Relaxed structures from a DFT study of an O vacancy near the interface of SiO2 on the polar faces of GaN

They can include metastable forms and reference structures, such as a clean host or a free molecule. Learned potentials proposed many of the starting structures, and made any amorphous part.

A periodic cell (Ga79H6N75O72Si33, charge +2), relaxed in r2SCAN:
265
Lattice="11.4786 0 0 -0.4415 11.4701 0 0.483 -0.349 25.1699" pbc="T T T"
N 2.302 8.865 0.441
N 8.466 7.221 0.508
N 4.603 11.135 0.591
N 9.39 4.2 0.702
N 6.257 4.903 0.745
N 3.231 5.754 0.719
N 0.125 6.495 0.725
N 5.418 8.037 0.68
N 10.716 9.582 0.829
N 7.73 10.376 0.836
N 1.894 0.476 0.854
N 10.325 1.206 0.905
N 7.207 1.945 0.892
N 1.019 3.487 0.854
N 4.12 2.745 0.968
Ga 10.26 7.753 1.248
Ga 4.08 9.371 1.204
Ga 3.729 0.903 1.335
Ga 8.024 5.451 1.261
Ga 1.887 7.078 1.263
Ga 7.207 8.571 1.315
Ga 1.033 10.107 1.323
Ga 6.767 0.133 1.371
Ga 8.987 2.449 1.431
Ga 2.773 4.017 1.435
Ga 11.13 4.755 1.363
Ga 5.008 6.226 1.363
Ga 0.572 1.723 1.499
Ga 5.893 3.206 1.519
Ga 9.461 10.909 1.488
N 10.264 7.795 3.248
N 4.105 9.337 3.216
N 6.769 0.139 3.34
N 3.693 0.909 3.326
N 11.16 4.742 3.329
N 8.075 5.514 3.258
N 5.002 6.276 3.312
N 1.911 7.065 3.253
N 7.206 8.556 3.275
N 1.034 10.089 3.289
N 0.596 1.698 3.424
N 8.968 2.454 3.389
N 5.888 3.209 3.437
N 2.781 3.998 3.375
N 9.431 10.865 3.417
Ga 3.233 5.793 3.936
Ga 0.134 6.543 3.894
Ga 8.52 7.279 3.927
Ga 5.431 8.07 3.905
Ga 2.365 8.834 3.919
Ga 10.752 9.56 3.937
Ga 4.562 11.099 3.941
Ga 1.928 0.399 3.952
Ga 10.301 1.187 4.018
Ga 7.209 1.917 4.001
Ga 4.104 2.697 3.983
Ga 1.014 3.493 3.99
Ga 9.387 4.255 3.956
Ga 6.333 5.015 3.969
Ga 7.651 10.333 3.961
N 1.917 0.403 5.919
N 7.202 1.929 5.949
N 4.109 2.709 5.944
N 1.019 3.48 5.935
N 9.39 4.253 5.92
N 6.33 5.016 5.928
N 3.253 5.786 5.898
N 0.149 6.543 5.886
N 8.525 7.29 5.904
N 5.452 8.067 5.89
N 2.373 8.842 5.899
N 10.762 9.576 5.902
N 7.66 10.337 5.929
N 4.572 11.106 5.916
N 10.307 1.177 5.977
Ga 3.681 0.91 6.527
Ga 8.964 2.46 6.541
Ga 5.889 3.229 6.542
Ga 2.785 4.007 6.517
Ga 11.163 4.75 6.506
Ga 5.017 6.291 6.547
Ga 1.928 7.054 6.495
Ga 10.287 7.811 6.52
Ga 4.143 9.329 6.543
Ga 1.032 10.1 6.54
Ga 9.434 10.837 6.546
Ga 6.783 0.142 6.556
Ga 0.61 1.688 6.552
Ga 8.079 5.521 6.582
Ga 7.212 8.563 6.561
N 6.799 0.145 8.524
N 3.682 0.917 8.489
N 0.629 1.692 8.537
N 8.957 2.451 8.488
N 5.886 3.236 8.505
N 2.769 4.022 8.472
N 11.158 4.74 8.468
N 5.034 6.288 8.532
N 1.956 7.059 8.466
N 10.285 7.819 8.492
N 7.225 8.566 8.544
N 4.165 9.33 8.535
N 1.038 10.112 8.534
N 9.461 10.825 8.516
N 8.071 5.514 8.564
Ga 10.293 1.174 9.046
Ga 4.094 2.736 9.042
Ga 0.156 6.537 8.961
Ga 7.197 1.946 9.133
Ga 1.02 3.508 9.112
Ga 9.4 4.217 9.133
Ga 3.279 5.764 9.113
Ga 2.378 8.852 9.073
Ga 4.583 11.146 9.103
Ga 1.95 0.411 9.165
Ga 6.307 4.992 9.223
Ga 8.538 7.293 9.188
Ga 5.489 8.044 9.201
Ga 10.776 9.561 9.202
Ga 7.698 10.349 9.175
N 4.028 2.781 10.937
N 0.229 6.539 10.875
N 10.303 1.177 10.966
N 7.16 1.943 11.099
N 0.97 3.515 11.138
N 9.396 4.188 11.087
N 3.28 5.778 11.109
N 2.402 8.854 11.083
N 7.759 10.369 11.133
N 4.554 11.168 11.08
N 1.969 0.44 11.249
N 8.547 7.269 11.179
N 5.502 8.063 11.244
N 10.841 9.489 11.246
N 6.249 4.967 11.252
Ga 1.955 7.052 11.337
Ga 0.552 1.687 11.469
Ga 4.173 9.378 11.521
Ga 11.127 4.842 11.616
Ga 6.812 0.15 11.725
Ga 3.783 1.059 11.708
Ga 8.957 2.396 11.714
Ga 5.767 3.126 11.695
Ga 10.362 7.633 11.688
Ga 9.55 10.878 11.738
Ga 2.767 4.002 11.784
Ga 8.055 5.447 11.762
Ga 7.299 8.613 11.876
Ga 1.107 10.106 11.924
Ga 4.979 6.286 11.976
O 10.715 6.022 13.085
O 4.89 1.989 13.195
H 2.751 3.939 13.307
O 10.711 -0.06 13.365
O 8.849 1.842 13.438
O 6.034 11.081 13.416
O 8.229 5.302 13.547
O 1.841 10.005 13.602
O 7.445 8.86 13.696
O 4.789 6.326 13.794
Si 9.651 5.538 14.246
Si 9.694 0.785 14.323
H 0.601 7.964 14.418
Si 6.992 10.238 14.394
Si 4.938 2.41 14.771
O 3.093 8.015 14.829
Si 1.709 8.883 14.772
O 6.074 3.564 14.868
O 10.147 4.166 14.915
O 8.219 11.146 14.952
Si 3.893 6.613 15.11
O 3.507 2.859 15.336
O 2.77 5.423 15.28
O 9.657 6.763 15.302
O 10.519 1.592 15.463
O 5.372 1.099 15.689
O 0.967 3.392 15.662
O 5.948 10.036 15.702
Si 10.868 3.114 15.911
Si 2.457 3.962 15.925
O 7.369 5.798 16.01
Si 6.774 4.279 16.162
O 1.468 9.563 16.222
Si 5.041 11.146 16.328
Si 8.519 6.899 16.433
O 4.731 6.753 16.523
O 8.166 8.483 16.614
O 7.874 3.235 16.707
O 10.444 9.896 16.86
O 5.588 4.411 17.26
O 10.332 3.305 17.445
O 2.604 4.07 17.502
Si 0.454 9.604 17.486
Si 8.963 9.619 17.477
O 4.166 10.791 17.572
O 7.982 10.906 17.681
Si 5.237 5.897 17.843
O 9.094 6.447 17.87
Si 8.811 3.166 18.044
O 0.494 8.18 18.276
O 0.922 10.803 18.488
O 6.576 6.389 18.658
O 8.571 1.773 18.817
Si 2.701 4.843 18.905
O 4.033 5.776 18.903
Si 7.986 0.289 19.014
O 9.303 9.158 18.992
O 6.376 0.281 19.095
O 8.337 4.328 19.074
O 1.417 5.796 19.13
Si 8.111 5.94 19.062
Si 4.828 -0.176 19.162
O 3.949 1.153 19.344
Si 0.954 7.286 19.562
Si 1.161 -0.162 20.035
O 2.828 3.648 19.964
O 4.011 10.01 20.058
O 2.242 8.012 20.218
O 1.595 1.377 20.298
Si 3.056 2.106 20.343
Si 9.393 10.062 20.346
O 8.099 11.035 20.347
O 10.651 11.068 20.404
O 8.568 6.591 20.455
O 11.2 7.112 20.612
Si 2.819 9.327 20.96
O 1.634 10.424 21.025
Si 9.749 7.331 21.291
O 9.464 8.921 21.463
O 3.904 2.21 21.705
O 5.357 0.069 22.297
O 3.218 8.906 22.47
Si 4.827 1.493 22.811
O 9.657 6.739 22.814
O 5.725 8.972 23.385
O 4.928 4.482 23.501
O 11.073 4.591 23.537
O 1.101 7.655 23.521
O 9.783 2.232 23.62
O 6.048 2.251 23.566
O 8.373 4.423 23.635
O 2.335 5.053 23.56
O 6.977 6.572 23.649
O 1.137 1.2 23.727
Ga 5.61 10.715 23.749
O 7.798 -0.241 23.785
O 4.281 6.923 23.802
O 8.33 8.642 23.823
Si 2.275 8.699 23.797
O 9.925 10.661 23.812
Ga 0.767 5.898 23.931
Si 8.533 7.054 23.937
O 1.643 10.206 23.871
O 3.721 1.014 23.964
Si 9.8 3.773 24.044
Ga 6.612 4.02 23.962
Ga 10.869 0.902 24.099
Si 3.785 5.394 24.088
Si 5.741 7.574 24.076
Si 8.457 10.178 24.232
Si 2.318 0.282 24.264
H 7.666 1.567 25.035
H 1.511 3.087 24.999
H 11.146 9.352 24.982
H 4.686 2.427 25.122

A periodic cell (Ga79H6N75O72Si33, charge +2), relaxed in r2SCAN:
265
Lattice="11.4786 0 0 -0.4415 11.4701 0 0.483 -0.349 25.1699" pbc="T T T"
N 2.32 8.877 0.446
N 8.481 7.23 0.52
N 4.619 11.148 0.604
N 9.408 4.212 0.712
N 3.245 5.766 0.73
N 0.14 6.508 0.736
N 5.433 8.048 0.694
N 6.272 4.915 0.751
N 10.735 9.595 0.838
N 1.915 0.493 0.857
N 10.342 1.216 0.912
N 7.226 1.958 0.898
N 1.036 3.501 0.862
N 7.749 10.387 0.851
N 4.138 2.757 0.973
Ga 4.096 9.383 1.209
Ga 3.748 0.916 1.341
Ga 8.039 5.461 1.266
Ga 1.903 7.094 1.266
Ga 10.277 7.766 1.254
Ga 7.224 8.581 1.321
Ga 1.054 10.123 1.322
Ga 6.785 0.146 1.376
Ga 9.006 2.46 1.435
Ga 2.79 4.03 1.44
Ga 11.146 4.769 1.369
Ga 5.024 6.237 1.369
Ga 0.589 1.735 1.5
Ga 5.911 3.219 1.52
Ga 9.481 10.921 1.495
N 4.125 9.353 3.225
N 6.791 0.156 3.348
N 3.714 0.926 3.336
N 11.181 4.76 3.339
N 8.097 5.529 3.266
N 5.022 6.292 3.32
N 1.931 7.084 3.261
N 10.286 7.812 3.259
N 7.228 8.571 3.284
N 1.055 10.106 3.295
N 0.617 1.714 3.43
N 8.991 2.471 3.396
N 5.91 3.225 3.441
N 2.801 4.016 3.383
N 9.455 10.881 3.427
Ga 3.252 5.814 3.939
Ga 0.156 6.561 3.9
Ga 8.542 7.294 3.933
Ga 5.453 8.087 3.908
Ga 2.385 8.852 3.924
Ga 10.775 9.577 3.945
Ga 4.584 11.115 3.944
Ga 1.947 0.416 3.955
Ga 10.323 1.204 4.023
Ga 7.233 1.933 4.003
Ga 4.126 2.716 3.983
Ga 1.034 3.509 3.994
Ga 9.408 4.271 3.963
Ga 6.355 5.032 3.97
Ga 7.674 10.349 3.964
N 1.938 0.422 5.929
N 4.134 2.733 5.944
N 1.041 3.5 5.943
N 9.416 4.272 5.931
N 6.357 5.038 5.931
N 3.275 5.813 5.905
N 0.177 6.565 5.897
N 8.553 7.309 5.913
N 5.478 8.088 5.896
N 2.397 8.865 5.909
N 10.79 9.596 5.917
N 7.689 10.356 5.934
N 4.599 11.126 5.923
N 10.332 1.196 5.986
N 7.232 1.949 5.952
Ga 3.707 0.934 6.517
Ga 5.918 3.249 6.537
Ga 2.809 4.032 6.511
Ga 11.187 4.775 6.513
Ga 5.043 6.311 6.546
Ga 1.953 7.08 6.507
Ga 10.313 7.829 6.529
Ga 4.169 9.348 6.547
Ga 6.813 0.163 6.554
Ga 0.632 1.71 6.558
Ga 8.992 2.479 6.551
Ga 8.105 5.54 6.588
Ga 7.239 8.584 6.563
Ga 1.06 10.119 6.551
Ga 9.458 10.859 6.552
N 6.835 0.168 8.52
N 3.709 0.947 8.478
N 8.991 2.469 8.504
N 5.919 3.258 8.498
N 2.795 4.057 8.464
N 11.186 4.773 8.478
N 5.063 6.31 8.53
N 1.985 7.097 8.491
N 10.315 7.84 8.506
N 7.257 8.59 8.546
N 4.195 9.351 8.546
N 9.49 10.849 8.527
N 0.654 1.719 8.554
N 8.1 5.534 8.573
N 1.071 10.133 8.565
Ga 4.123 2.769 9.021
Ga 0.188 6.565 8.985
Ga 10.321 1.192 9.07
Ga 7.222 1.967 9.138
Ga 1.051 3.545 9.107
Ga 9.43 4.238 9.14
Ga 3.309 5.794 9.113
Ga 2.42 8.881 9.099
Ga 4.614 11.177 9.082
Ga 1.986 0.443 9.152
Ga 6.331 5.012 9.221
Ga 8.564 7.315 9.193
Ga 5.525 8.062 9.2
Ga 10.794 9.582 9.204
Ga 7.725 10.37 9.187
N 4.052 2.823 10.907
N 0.271 6.574 10.908
N 10.348 1.188 11.004
N 4.586 11.216 11.034
N 7.183 1.968 11.103
N 1.004 3.557 11.131
N 9.43 4.205 11.096
N 3.313 5.816 11.099
N 7.793 10.39 11.145
N 6.27 4.989 11.246
N 8.576 7.291 11.182
N 5.549 8.077 11.233
N 2.472 8.898 11.19
N 2.007 0.469 11.274
N 10.867 9.507 11.257
Ga 0.596 1.738 11.444
Ga 1.998 7.082 11.381
Ga 4.286 9.434 11.529
Ga 11.155 4.869 11.637
Ga 6.842 0.175 11.741
Ga 3.832 1.105 11.691
Ga 8.98 2.414 11.724
Ga 5.784 3.151 11.701
Ga 8.075 5.466 11.748
Ga 10.38 7.644 11.703
Ga 2.806 4.038 11.771
Ga 1.132 10.129 11.837
Ga 9.569 10.893 11.775
Ga 7.333 8.634 11.906
Ga 5.008 6.31 11.972
O 4.867 1.99 13.148
O 10.714 6.035 13.11
H 2.793 3.99 13.289
O 5.92 10.924 13.332
O 8.815 1.759 13.405
O 10.679 -0.155 13.46
O 8.214 5.299 13.528
O 7.431 8.829 13.72
O 4.749 6.344 13.782
O 1.506 10.06 13.807
H 0.684 10.425 14.2
Si 9.625 5.525 14.251
Si 9.614 0.724 14.358
Si 6.858 10.173 14.437
Si 4.848 2.299 14.771
O 3.027 8.027 14.762
O 6.019 3.432 14.9
O 10.091 4.128 14.891
O 8.081 11.133 14.939
Si 3.846 6.612 15.094
O 2.702 5.442 15.242
Si 2.55 9.524 15.173
O 3.424 2.878 15.261
O 9.616 6.731 15.321
O 5.072 0.901 15.548
O 10.45 1.561 15.471
O 0.902 3.382 15.646
O 5.784 9.955 15.65
Si 10.805 3.089 15.912
Si 2.395 3.969 15.889
O 7.313 5.738 15.989
Si 4.433 10.807 15.966
Si 6.706 4.215 16.161
O 1.425 9.543 16.303
Si 8.457 6.843 16.438
O 4.658 6.753 16.517
O 8.112 8.424 16.64
O 7.819 3.203 16.725
O 10.408 9.814 16.826
O 5.507 4.396 17.237
O 10.272 3.282 17.444
O 2.553 4.088 17.462
Si 0.379 9.554 17.545
Si 8.926 9.568 17.478
O 4.054 10.699 17.524
O 7.98 10.864 17.667
Si 5.18 5.879 17.834
O 9.04 6.376 17.867
Si 8.753 3.119 18.059
O 0.465 8.122 18.294
O 0.796 10.77 18.537
O 6.528 6.348 18.649
O 8.519 1.721 18.811
Si 2.659 4.807 18.893
O 3.979 5.758 18.896
Si 4.773 -0.234 19.042
Si 7.91 0.234 18.975
O 9.328 9.141 18.993
O 6.315 0.222 19.085
O 8.28 4.278 19.099
Si 8.06 5.889 19.068
O 1.37 5.744 19.16
O 3.894 1.105 19.273
Si 0.927 7.24 19.588
O 2.798 3.588 19.916
O 3.948 10.001 20.032
Si 1.099 -0.195 20.092
O 2.221 7.961 20.231
O 1.584 1.327 20.347
Si 3.054 2.048 20.305
O 8.032 10.987 20.319
Si 9.342 10.049 20.352
O 8.528 6.556 20.453
O 10.588 11.069 20.486
O 11.164 7.089 20.63
Si 2.794 9.3 20.943
O 1.565 10.347 21.044
Si 9.705 7.311 21.285
O 9.396 8.894 21.46
O 3.936 2.185 21.649
O 5.353 0.055 22.318
O 3.219 8.887 22.456
Si 4.839 1.497 22.789
O 9.64 6.729 22.815
O 5.733 8.981 23.404
O 6.064 2.258 23.542
O 4.931 4.481 23.517
O 11.084 4.604 23.548
O 1.098 7.677 23.545
O 9.795 2.24 23.634
O 2.342 5.069 23.573
O 1.145 1.21 23.738
O 8.383 4.428 23.65
O 6.981 6.575 23.665
O 7.814 -0.233 23.802
O 4.292 6.929 23.815
O 8.336 8.645 23.848
Si 2.29 8.711 23.791
Ga 5.625 10.725 23.759
O 9.941 10.661 23.825
Ga 0.774 5.917 23.936
Si 8.537 7.056 23.949
O 1.683 10.225 23.877
O 3.724 1.065 23.957
Ga 6.621 4.019 23.957
Ga 10.88 0.905 24.099
Si 9.814 3.782 24.052
Si 3.794 5.403 24.098
Si 5.75 7.582 24.088
Si 8.472 10.183 24.244
Si 2.339 0.304 24.263
H 7.687 1.578 25.04
H 1.528 3.103 25.007
H 11.163 9.364 24.99
H 4.695 2.434 25.126

A periodic cell (Ga79H6N75O72Si33, charge +1, net moment 1 μB), relaxed in r2SCAN:
265
Lattice="11.4786 0 0 -0.4415 11.4701 0 0.483 -0.349 25.1699" pbc="T T T"
N 2.309 8.861 0.446
N 8.467 7.222 0.498
N 4.604 11.128 0.61
N 9.389 4.198 0.701
N 3.232 5.744 0.724
N 0.128 6.493 0.727
N 5.416 8.026 0.69
N 6.257 4.894 0.753
N 10.716 9.578 0.833
N 7.728 10.373 0.841
N 1.894 0.47 0.86
N 10.322 1.203 0.915
N 7.205 1.938 0.906
N 1.017 3.479 0.86
N 4.118 2.734 0.977
Ga 4.082 9.362 1.233
Ga 8.023 5.45 1.273
Ga 1.89 7.071 1.282
Ga 10.26 7.748 1.262
Ga 7.206 8.564 1.33
Ga 1.033 10.099 1.338
Ga 6.766 0.127 1.403
Ga 3.727 0.894 1.366
Ga 8.984 2.447 1.449
Ga 11.129 4.75 1.376
Ga 5.006 6.215 1.384
Ga 0.571 1.715 1.519
Ga 5.888 3.199 1.539
Ga 2.771 4.007 1.451
Ga 9.459 10.902 1.506
N 4.099 9.323 3.23
N 3.686 0.894 3.343
N 11.152 4.727 3.331
N 8.065 5.502 3.264
N 4.994 6.261 3.324
N 1.905 7.049 3.262
N 10.255 7.78 3.251
N 7.197 8.543 3.283
N 1.027 10.074 3.295
N 6.759 0.125 3.358
N 0.588 1.681 3.436
N 8.957 2.443 3.4
N 2.773 3.981 3.382
N 9.422 10.85 3.427
N 5.876 3.196 3.451
Ga 0.124 6.527 3.915
Ga 8.511 7.266 3.948
Ga 5.423 8.053 3.935
Ga 2.356 8.818 3.942
Ga 1.92 0.381 3.979
Ga 10.292 1.173 4.04
Ga 7.197 1.904 4.027
Ga 4.091 2.683 4.017
Ga 1.007 3.479 4.011
Ga 9.379 4.245 3.977
Ga 6.323 5.001 3.996
Ga 3.225 5.773 3.962
Ga 10.745 9.544 3.959
Ga 7.641 10.318 3.987
Ga 4.551 11.083 3.975
N 1.905 0.377 5.933
N 1.007 3.457 5.943
N 9.376 4.238 5.929
N 6.312 4.995 5.947
N 3.239 5.755 5.909
N 0.132 6.518 5.89
N 8.51 7.272 5.915
N 5.436 8.042 5.91
N 2.359 8.821 5.904
N 10.75 9.552 5.913
N 7.641 10.315 5.945
N 4.555 11.084 5.939
N 10.29 1.156 5.987
N 7.18 1.907 5.964
N 4.087 2.687 5.968
Ga 11.154 4.724 6.54
Ga 1.915 7.029 6.512
Ga 10.275 7.785 6.549
Ga 6.763 0.12 6.59
Ga 3.662 0.887 6.572
Ga 0.6 1.666 6.574
Ga 8.944 2.445 6.556
Ga 5.867 3.208 6.577
Ga 2.761 3.986 6.572
Ga 8.061 5.504 6.608
Ga 4.992 6.265 6.59
Ga 7.195 8.54 6.593
Ga 4.123 9.304 6.582
Ga 1.021 10.074 6.577
Ga 9.418 10.811 6.566
N 1.94 7.025 8.443
N 3.657 0.886 8.527
N 0.61 1.653 8.532
N 8.925 2.436 8.488
N 5.856 3.209 8.53
N 2.733 3.99 8.518
N 11.149 4.698 8.486
N 10.268 7.783 8.509
N 9.435 10.793 8.524
N 6.774 0.118 8.554
N 8.043 5.496 8.578
N 4.996 6.255 8.561
N 7.205 8.54 8.568
N 4.141 9.298 8.556
N 1.022 10.077 8.554
Ga 10.274 1.157 9.03
Ga 0.168 6.505 9
Ga 4.063 2.71 9.093
Ga 9.382 4.203 9.142
Ga 2.346 8.781 9.133
Ga 4.554 11.109 9.149
Ga 1.914 0.381 9.221
Ga 7.171 1.925 9.16
Ga 0.988 3.442 9.188
Ga 3.22 5.753 9.197
Ga 8.52 7.267 9.226
Ga 5.464 8.011 9.229
Ga 10.759 9.528 9.215
Ga 7.677 10.322 9.207
Ga 6.276 4.967 9.258
N 10.239 1.163 10.913
N 0.23 6.496 10.87
N 4.007 2.732 10.989
N 7.133 1.92 11.121
N 9.37 4.181 11.083
N 3.233 5.733 11.138
N 2.378 8.792 11.075
N 4.544 11.123 11.138
N 0.918 3.408 11.214
N 8.523 7.249 11.223
N 7.741 10.342 11.176
N 1.932 0.396 11.268
N 6.234 4.93 11.279
N 5.484 8.027 11.261
N 10.81 9.472 11.273
Ga 4.122 9.316 11.523
Ga 11.125 4.812 11.602
Ga 3.743 1.01 11.741
Ga 0.449 1.56 11.694
Ga 8.931 2.394 11.682
Ga 10.373 7.581 11.68
Ga 9.551 10.886 11.692
Ga 6.792 0.131 11.762
Ga 5.737 3.093 11.752
Ga 2.724 3.966 11.823
Ga 8.036 5.419 11.794
Ga 1.897 6.995 11.795
Ga 7.265 8.585 11.927
Ga 1.124 10.036 11.908
Ga 4.927 6.238 11.974
O 10.702 5.993 13.075
O 10.985 0.296 13.205
O 4.904 1.973 13.269
H 2.731 3.852 13.348
O 8.941 1.956 13.45
O 6.134 11.243 13.512
O 8.244 5.22 13.583
O 1.791 9.973 13.615
O 7.313 8.874 13.75
O 4.844 6.279 13.81
Si 9.839 0.891 14.25
Si 9.67 5.52 14.243
Si 7.062 10.318 14.429
H 0.611 7.951 14.625
O 8.506 11.065 14.705
Si 5.009 2.41 14.84
O 6.064 3.657 14.831
O 3.155 8.009 14.788
Si 1.762 8.857 14.788
O 10.224 4.208 14.98
Si 3.923 6.609 15.09
O 2.817 5.41 15.308
O 9.656 6.784 15.257
O 3.569 2.836 15.426
O 10.559 1.617 15.505
O 1.024 3.372 15.717
O 5.585 1.256 15.866
O 6.193 10.275 15.858
Si 10.923 3.136 15.951
Si 2.514 3.953 15.953
O 7.306 5.946 15.963
Si 6.771 4.401 16.088
O 1.663 9.558 16.258
Si 8.516 6.973 16.366
O 4.724 6.797 16.531
O 8.249 8.573 16.539
Si 5.749 -0.131 16.63
O 7.943 3.426 16.617
O 10.629 9.835 16.741
O 5.63 4.471 17.25
Si 9.144 9.665 17.339
O 3.959 10.84 17.387
O 10.356 3.311 17.486
O 2.616 4.094 17.539
Si 0.599 9.568 17.453
O 8.336 11.079 17.462
Si 5.242 5.947 17.833
O 9.071 6.509 17.814
Si 8.8 3.28 17.986
O 6.391 0.097 18.345
O 0.577 8.15 18.254
O 0.966 10.774 18.496
Si 8.058 0.327 18.711
O 8.393 1.879 18.706
O 6.57 6.463 18.657
Si 4.697 -0.221 18.944
Si 2.735 4.863 18.933
O 4.053 5.811 18.913
O 9.387 9.235 18.885
Si 8.107 6.018 19.023
O 8.348 4.407 19.059
O 1.437 5.786 19.226
O 4.128 1.219 19.324
Si 0.986 7.3 19.579
Si 1.161 -0.156 20.016
O 2.908 3.659 19.982
O 3.991 10.06 19.985
O 8.007 11.066 20.096
O 1.697 1.359 20.221
O 2.283 8.029 20.22
Si 9.361 10.139 20.234
Si 3.142 2.114 20.321
O 10.617 11.163 20.346
O 8.578 6.676 20.407
O 11.202 7.222 20.608
Si 2.824 9.356 20.956
O 1.602 10.417 21.028
Si 9.734 7.424 21.261
O 9.39 9.018 21.378
O 3.943 2.185 21.704
O 5.377 0.048 22.317
O 3.245 8.944 22.459
Si 4.848 1.472 22.827
O 9.643 6.807 22.773
O 5.721 8.968 23.404
O 4.936 4.484 23.503
O 11.05 4.636 23.529
O 1.147 7.645 23.498
O 6.059 2.245 23.577
O 9.814 2.247 23.604
O 8.372 4.424 23.626
O 2.339 5.034 23.566
O 6.978 6.579 23.648
O 1.142 1.187 23.724
O 7.801 -0.236 23.783
O 4.273 6.921 23.803
Si 2.307 8.699 23.8
O 8.326 8.658 23.814
Ga 5.614 10.707 23.79
O 9.925 10.669 23.814
Ga 0.782 5.901 23.944
Si 8.532 7.072 23.929
O 1.659 10.2 23.872
O 3.725 1.008 23.963
Si 9.803 3.784 24.046
Ga 6.616 4.017 23.98
Ga 10.875 0.908 24.119
Si 3.787 5.386 24.098
Si 5.736 7.568 24.091
Si 8.459 10.188 24.243
Si 2.324 0.275 24.274
H 7.657 1.558 25.05
H 1.513 3.075 25.007
H 11.146 9.351 24.986
H 4.681 2.411 25.132
